Relaxed surfaces of KNaW2O6 (P4/mmm)

Miller indices refer to the conventional cell with roughly a = 3.9 Å, c = 7.8 Å. A slab's termination, or an adsorbate's site, needn't be the most stable one. Unless it was free, the lattice is the bulk crystal's, which may come from another functional.

A (001) slab (2 K, 2 Na, 12 O and 4 W atoms), relaxed in r2SCAN with the first 10 atoms held:
20
Lattice="3.899 0 0 0 3.899 0 0 0 29.1902" pbc="T T F"
O 1.949 0 11.622
O 0 1.949 11.622
W 1.949 1.949 11.642
K 0 0 13.611
O 1.949 1.949 13.611
O 1.949 0 15.599
O 0 1.949 15.599
W 1.949 1.949 15.58
Na 0 0 17.51
O 1.949 1.949 17.51
O 1.949 0 7.719
O 0 1.949 7.719
W 1.949 1.949 7.841
Na 0 0 9.718
O 1.949 1.949 9.695
O 1.949 0 19.405
O 0 1.949 19.405
W 1.949 1.949 19.489
O 1.949 1.949 21.319
K 0 0 21.525

A (100) slab (6 K, 6 Na, 36 O and 12 W atoms), relaxed in r2SCAN with the first 20 atoms held:
60
Lattice="3.899 0 0 0 15.5993 0 0 0 25.3074" pbc="T T F"
K 0 0 11.679
O 1.949 1.989 11.679
Na 0 3.9 11.679
O 1.949 5.811 11.679
K 0 7.8 11.679
O 1.949 9.788 11.679
Na 0 11.699 11.679
O 1.949 13.611 11.679
O 1.949 0 13.628
O 0 1.989 13.628
W 1.949 1.969 13.628
O 1.949 3.9 13.628
O 0 5.811 13.628
W 1.949 5.831 13.628
O 1.949 7.8 13.628
O 0 9.788 13.628
W 1.949 9.769 13.628
O 1.949 11.699 13.628
O 0 13.611 13.628
W 1.949 13.63 13.628
K 0 7.798 7.613
K 0 15.597 7.613
O 1.95 2.047 7.867
O 1.95 5.752 7.867
O 1.95 9.847 7.867
O 1.95 13.552 7.867
Na 3.898 3.897 8.053
Na 3.898 11.697 8.053
O 1.949 -0.001 9.71
W 1.949 1.964 9.681
W 1.949 5.833 9.681
O 1.949 7.799 9.71
W 1.949 9.764 9.681
W 1.949 13.633 9.681
O 0 1.976 9.754
O 1.95 3.899 9.808
O 0 5.821 9.754
O 0 9.776 9.754
O 1.95 11.699 9.808
O 0 13.621 9.754
K 3.898 0 15.592
O 1.95 1.993 15.596
Na 3.899 3.9 15.557
O 1.95 5.807 15.596
K 3.898 7.8 15.592
O 1.95 9.793 15.596
Na 3.899 11.7 15.557
O 1.95 13.606 15.596
W 1.949 1.961 17.449
W 1.95 5.839 17.449
W 1.949 9.761 17.449
W 1.95 13.639 17.449
O 1.95 0 17.601
O 0 1.966 17.6
O 1.95 3.9 17.588
O 0 5.835 17.6
O 1.95 7.8 17.601
O 0 9.765 17.6
O 1.95 11.7 17.588
O 0 13.634 17.6

A (201) slab (6 K, 6 Na, 36 O and 12 W atoms), relaxed in r2SCAN with the first 25 atoms held:
60
Lattice="3.899 0 0 0 16.0792 0 0 0 26.4304" pbc="T T F"
K 0 6.621 11.085
O 1.949 14.661 11.085
O 0 0.511 11.567
W 1.949 0.492 11.563
O 1.949 8.551 11.567
O 1.949 2.365 12.031
Na 0 10.405 12.031
O 0 4.219 12.494
W 1.949 4.238 12.499
O 1.949 12.259 12.494
O 1.949 6.149 12.976
K 0 14.188 12.976
O 1.949 0.038 13.459
O 0 8.078 13.459
W 1.949 8.059 13.454
Na 0 1.893 13.922
O 1.949 9.932 13.922
O 1.949 3.747 14.386
O 0 11.786 14.386
W 1.949 11.805 14.39
K 0 5.676 14.868
O 1.949 13.716 14.868
O 1.949 7.605 15.35
O 0 15.645 15.35
W 1.949 15.626 15.345
O 1.949 3.996 7.262
O 1.949 9.681 7.928
O 0 2.212 8.096
W 1.949 2.316 8.125
Na 0 11.17 8.299
O 0 5.148 8.76
W 1.949 5.141 8.797
O 1.949 13.135 8.77
K 0 15.169 8.916
O 1.949 7.046 9.084
W 1.949 8.983 9.54
O 1.949 1.121 9.606
O 0 8.958 9.692
O 1.949 10.845 10.242
Na 0 2.836 10.462
W 1.949 12.738 10.529
O 1.949 4.743 10.615
O 0 12.728 10.619
Na 0 9.547 15.46
O 1.949 1.454 15.695
O 0 3.287 16.26
W 1.949 3.254 16.314
O 1.949 11.258 16.315
O 1.949 5.216 16.865
O 0 7.093 17.237
W 1.949 7.121 17.161
K 0 13.327 17.209
O 1.949 15.307 17.157
Na 0 0.892 17.471
O 0 10.24 17.805
W 1.949 10.407 17.995
O 1.949 2.754 18.081
O 1.949 8.526 18.437
K 0 4.447 18.736
O 1.949 11.625 19.203

A (101) slab (6 K, 6 Na, 36 O and 12 W atoms), relaxed in r2SCAN with the first 24 atoms held:
60
Lattice="7.7979 0 0 0 8.7199 0 0 0 26.0225" pbc="T T F"
Na 0 1.745 11.268
Na 3.899 1.745 11.268
O 1.949 6.105 11.268
O 5.848 6.105 11.268
O 1.949 3.454 12.122
O 5.848 3.454 12.122
W 1.949 7.866 12.148
W 5.848 7.866 12.148
O 0 7.884 12.157
O 3.899 7.884 12.157
O 1.949 0.873 13.011
O 5.848 0.873 13.011
K 0 5.233 13.011
K 3.899 5.233 13.011
O 0 2.583 13.866
W 1.949 2.6 13.875
O 3.899 2.583 13.866
W 5.848 2.6 13.875
O 1.949 7.012 13.9
O 5.848 7.012 13.9
Na 0 0.002 14.755
Na 3.899 0.002 14.755
O 1.949 4.361 14.755
O 5.848 4.361 14.755
O 1.939 8.687 7.347
Na 0.045 3.782 8.028
K 3.855 6.79 8.076
O 1.818 5.248 8.706
O 5.97 5.447 8.746
W 1.999 0.948 8.797
O 7.743 1.095 8.841
O 5.827 2.999 8.832
O 3.967 0.992 8.86
W 5.851 1.192 9.002
K 0.052 7.081 9.215
O 1.961 2.729 9.319
W 1.969 4.461 10.315
W 5.837 4.517 10.266
O 5.87 8.592 10.326
O 1.941 0.021 10.384
O 7.777 4.293 10.417
O 3.911 4.38 10.374
O 5.84 1.725 15.639
O 0.012 6.086 15.648
O 3.878 6.173 15.606
O 1.971 1.875 15.696
W 5.868 6.006 15.708
W 1.938 5.949 15.756
O 5.86 7.738 16.704
K 3.951 3.385 16.807
W 1.952 0.554 17.02
O 3.844 0.651 17.182
O 0.068 0.754 17.162
W 5.898 0.798 17.225
O 1.928 7.467 17.191
O 2.071 5.019 17.277
O 5.717 5.218 17.317
K 7.754 3.677 17.947
Na 3.944 6.684 17.995
O 5.838 1.78 18.676
